Relaxed structures: Hg0.5Cd0.5Te/MgTe on CdTe(001)

Each layer is strained to the substrate's lattice, and an alloy is one quasirandom cell.

A superlattice of the two layers (Cd12Hg12Mg24Te48), relaxed in r2SCAN:
96
Lattice="9.232 0 0 0 9.232 0 0 0 38.6874" pbc="T T T"
Cd 4.618 0.001 0.783
Cd 4.618 4.616 0.785
Cd 9.23 4.614 0.788
Hg 9.231 9.231 0.78
Te 2.31 0.001 2.423
Te 2.308 4.615 2.42
Te 6.924 4.623 2.426
Te 6.921 9.229 2.428
Hg 2.308 2.308 4.071
Hg 6.924 2.309 4.073
Hg 2.309 6.924 4.069
Cd 6.924 6.925 4.07
Te 0 2.307 5.715
Te 4.615 2.309 5.719
Te 4.621 6.921 5.713
Te 9.23 6.926 5.709
Hg 0 0 7.358
Hg -0.001 4.617 7.354
Cd 4.616 4.617 7.355
Hg 4.616 9.231 7.36
Te 6.925 -0.001 9.01
Te 2.312 4.622 8.998
Te 6.918 4.616 9.003
Te 2.308 9.229 9.005
Hg 2.309 2.31 10.641
Cd 6.924 2.309 10.64
Cd 2.308 6.924 10.645
Cd 6.923 6.922 10.643
Te 4.622 2.309 12.29
Te 9.228 2.313 12.283
Te -0.001 6.917 12.279
Te 4.615 6.924 12.285
Cd 4.616 0 13.924
Hg 9.23 0 13.926
Cd -0.001 4.615 13.93
Cd 4.617 4.616 13.929
Te 2.311 0.001 15.566
Te 2.308 4.615 15.563
Te 6.924 4.619 15.566
Te 6.918 9.23 15.57
Hg 2.307 2.308 17.214
Hg 6.924 2.308 17.216
Hg 2.309 6.924 17.212
Cd 6.926 6.922 17.21
Te 0 2.309 18.876
Te 4.615 2.308 18.877
Te 4.627 6.924 18.868
Te 9.224 6.924 18.868
Mg 0.002 4.62 20.434
Mg 4.615 4.62 20.435
Mg 0.002 9.229 20.434
Mg 4.615 9.229 20.435
Te 2.308 0 22.016
Te 6.925 0 22.015
Te 2.308 4.616 22.016
Te 6.924 4.616 22.015
Mg 2.308 2.308 23.598
Mg 6.924 2.308 23.598
Mg 2.308 6.924 23.599
Mg 6.924 6.924 23.599
Te 0 2.308 25.181
Te 4.616 2.308 25.181
Te 0 6.924 25.182
Te 4.616 6.924 25.182
Mg 0 0 26.764
Mg 4.616 0 26.764
Mg 0 4.616 26.764
Mg 4.616 4.616 26.764
Te 2.308 0 28.347
Te 6.924 0 28.347
Te 2.308 4.616 28.347
Te 6.924 4.616 28.347
Mg 2.308 2.308 29.929
Mg 6.924 2.308 29.929
Mg 2.308 6.924 29.929
Mg 6.924 6.924 29.93
Te 0 2.308 31.511
Te 4.616 2.308 31.511
Te 0 6.924 31.512
Te 4.616 6.924 31.511
Mg 0 0 33.093
Mg 4.616 0 33.092
Mg 0 4.616 33.093
Mg 4.616 4.616 33.092
Te 2.308 0 34.674
Te 6.924 0 34.673
Te 2.308 4.615 34.674
Te 6.923 4.615 34.674
Mg 2.311 2.307 36.253
Mg 6.92 2.307 36.252
Mg 2.311 6.925 36.252
Mg 6.92 6.925 36.251
Te -0.001 2.318 37.813
Te 4.616 2.308 37.822
Te -0.001 6.912 37.812
Te 4.616 6.924 37.821
